Relaxed crystal structures

Li4InF7 (F-43m), relaxed in r2SCAN:
{"group": "F-43m", "cell": {"a": 8.475}, "sites": [["Li", "16e", 0.3741, 0.3741, 0.3741], ["In", "4a", 0, 0, 0], ["F", "4c", 0.25, 0.25, 0.25], ["F", "24f", 0.2465, 0, 0]]}

Li2HfF6 (P-31m), relaxed in r2SCAN:
{"group": "P-31m", "cell": {"a": 4.943, "c": 4.62}, "sites": [["Hf", "1a", 0, 0, 0], ["Li", "2d", "1/3", "2/3", 0.5], ["F", "6k", 0.3292, 0, 0.2558]]}

LiPbF3 (Pm-3m), relaxed in r2SCAN:
{"group": "Pm-3m", "cell": {"a": 3.866}, "sites": [["Pb", "1a", 0, 0, 0], ["Li", "1b", 0.5, 0.5, 0.5], ["F", "3c", 0, 0.5, 0.5]]}

LiPbF3 (R3c), relaxed in r2SCAN:
{"group": "R3c", "cell": {"a": 5.563, "c": 13.734}, "sites": [["Pb", "6a", 0, 0, 0.275], ["Li", "6a", 0, 0, 0.0056], ["F", "18b", 0.5452, 0.0105, 0.2439]]}

LiLuOF2 (Cmcm), relaxed in r2SCAN:
{"group": "Cmcm", "cell": {"a": 3.794, "b": 15.774, "c": 3.756}, "sites": [["Lu", "4c", 0, 0.1783, 0.25], ["O", "4c", 0, 0.7427, 0.25], ["F", "4c", 0, 0.9097, 0.25], ["F", "4c", 0, 0.5702, 0.25], ["Li", "4c", 0, 0.4489, 0.25]]}

Li2BaPbF6 (Fm-3m), relaxed in r2SCAN:
{"group": "Fm-3m", "cell": {"a": 7.85}, "sites": [["Ba", "4a", 0, 0, 0], ["Pb", "4b", 0.5, 0.5, 0.5], ["Li", "8c", 0.25, 0.25, 0.25], ["F", "24d", 0, 0.25, 0.25]]}

LiLuOF2 (P4/nmm), relaxed in r2SCAN:
{"group": "P4/nmm", "origin": 2, "cell": {"a": 3.782, "c": 15.407}, "sites": [["F", "2a", 0.75, 0.25, 0], ["Lu", "2c", 0.25, 0.25, 0.1007], ["O", "4f", 0.75, 0.25, 0.1733], ["Lu", "2c", 0.25, 0.25, 0.7536], ["F", "4f", 0.75, 0.25, 0.3455], ["Li", "2c", 0.25, 0.25, 0.3696], ["Li", "2b", 0.75, 0.25, 0.5], ["F", "2c", 0.25, 0.25, 0.4885]]}

LiLuOF2 (P21/m), relaxed in r2SCAN:
{"group": "P2_1/m", "cell": {"a": 3.976, "b": 3.674, "c": 15.976, "beta": 95.6}, "sites": [["F", "2e", 0.7951, 0.25, 0.0195], ["Lu", "2e", 0.9656, 0.75, 0.1041], ["O", "2e", 0.4846, 0.75, 0.159], ["O", "2e", 0.0048, 0.25, 0.1843], ["Lu", "2e", 0.5247, 0.25, 0.24], ["F", "2e", 0.6794, 0.75, 0.3242], ["F", "2e", 0.2197, 0.25, 0.3557], ["Li", "2e", 0.1385, 0.75, 0.3692], ["F", "2e", 0.2391, 0.75, 0.4862], ["Li", "2e", 0.2589, 0.25, 0.4804]]}

LiLuOF2 (P21/m), relaxed in r2SCAN:
{"group": "P2_1/m", "cell": {"a": 4.104, "b": 3.561, "c": 8.068, "beta": 93.2}, "sites": [["Li", "2e", 0.1617, 0.25, 0.0903], ["Lu", "2e", 0.2674, 0.25, 0.6322], ["O", "2e", 0.7586, 0.25, 0.5311], ["F", "2e", 0.5613, 0.25, 0.2036], ["F", "2e", 0.9855, 0.25, 0.8692]]}

LiLuOF2 (Pnma), relaxed in r2SCAN:
{"group": "Pnma", "cell": {"a": 16.111, "b": 3.558, "c": 4.104}, "sites": [["Li", "4c", 0.045, 0.25, 0.1522], ["F", "4c", 0.1015, 0.25, 0.54], ["F", "4c", 0.0654, 0.75, 0.001], ["Lu", "4c", 0.1838, 0.75, 0.691], ["O", "4c", 0.2343, 0.75, 0.1915]]}

LiPbF3 (Cmcm), relaxed in r2SCAN:
{"group": "Cmcm", "cell": {"a": 3.957, "b": 17.085, "c": 4.183}, "sites": [["Pb", "4c", 0, 0.1595, 0.25], ["F", "4c", 0, 0.7474, 0.25], ["F", "4c", 0, 0.9186, 0.25], ["F", "4c", 0, 0.5625, 0.25], ["Li", "4c", 0, 0.4534, 0.25]]}

Li2BaPbF6 (I4mm), relaxed in PBEsol:
{"group": "I4mm", "cell": {"a": 5.537, "c": 8.031}, "sites": [["Li", "4b", 0, 0.5, 0], ["Ba", "2a", 0, 0, 0.2461], ["Pb", "2a", 0, 0, 0.7126], ["F", "4b", 0, 0.5, 0.2584], ["F", "8c", 0.2403, 0.2403, 0.5157]]}

Li2BaPbF6 (R3), relaxed in PBEsol:
{"group": "R3", "cell": {"a": 5.593, "c": 13.675}, "sites": [["Ba", "3a", 0, 0, 0.004], ["Pb", "3a", 0, 0, 0.519], ["Li", "3a", 0, 0, 0.2492], ["Li", "3a", 0, 0, 0.7531], ["F", "9b", 0.531, 0.0116, 0.9923], ["F", "9b", 0.4561, -0.0017, 0.4988]]}

LiLuOF2 (Pbcm), relaxed in PBEsol:
{"group": "Pbcm", "cell": {"a": 7.844, "b": 5.269, "c": 5.55}, "sites": [["Li", "4a", 0, 0, 0], ["Lu", "4d", 0.3667, 0.0271, 0.25], ["O", "4c", 0.5282, 0.25, 0], ["F", "4c", 0.1855, 0.25, 0], ["F", "4d", 0.1157, 0.8145, 0.25]]}

LiLuOF2 (P21/c), relaxed in PBEsol:
{"group": "P2_1/c", "cell": {"a": 7.919, "b": 5.442, "c": 5.368, "beta": 89.52}, "sites": [["Lu", "4e", 0.131, 0.0323, 0.2436], ["O", "4e", 0.0302, 0.7557, 0.5006], ["F", "4e", 0.2925, 0.3555, 0.3983], ["F", "4e", 0.3817, 0.8765, 0.3573], ["Li", "4e", 0.425, 0.571, 0.2109]]}

LiLuOF2 (P21/c), relaxed in r2SCAN:
{"group": "P2_1/c", "cell": {"a": 7.916, "b": 5.452, "c": 5.376, "beta": 89.45}, "sites": [["Lu", "4e", 0.132, 0.0316, 0.2433], ["O", "4e", 0.0298, 0.7555, 0.5005], ["F", "4e", 0.2945, 0.3564, 0.3968], ["F", "4e", 0.3824, 0.8751, 0.3594], ["Li", "4e", 0.4272, 0.5722, 0.2111]]}

LiLuOF2 (Pbcm), relaxed in r2SCAN:
{"group": "Pbcm", "cell": {"a": 7.853, "b": 5.269, "c": 5.564}, "sites": [["Li", "4a", 0, 0, 0], ["Lu", "4d", 0.3659, 0.0266, 0.25], ["O", "4c", 0.5288, 0.25, 0], ["F", "4c", 0.1848, 0.25, 0], ["F", "4d", 0.1146, 0.8124, 0.25]]}

LiLuOF2 (Pca21), relaxed in r2SCAN:
{"group": "Pca2_1", "cell": {"a": 5.353, "b": 7.824, "c": 5.564}, "sites": [["Li", "4a", 0.0748, 0.0259, 0], ["Lu", "4a", 0.0314, 0.6322, 0.1906], ["O", "4a", 0.25, 0.468, 0.9398], ["F", "4a", 0.1618, 0.1132, 0.6857], ["F", "4a", 0.2182, 0.8117, 0.4694]]}

LiLuOF2 (Cmcm), relaxed in HSE06:
{"group": "Cmcm", "cell": {"a": 3.832, "b": 16.014, "c": 3.746}, "sites": [["Lu", "4c", 0, 0.1795, 0.25], ["O", "4c", 0, 0.7411, 0.25], ["F", "4c", 0, 0.9066, 0.25], ["F", "4c", 0, 0.569, 0.25], ["Li", "4c", 0, 0.4492, 0.25]]}
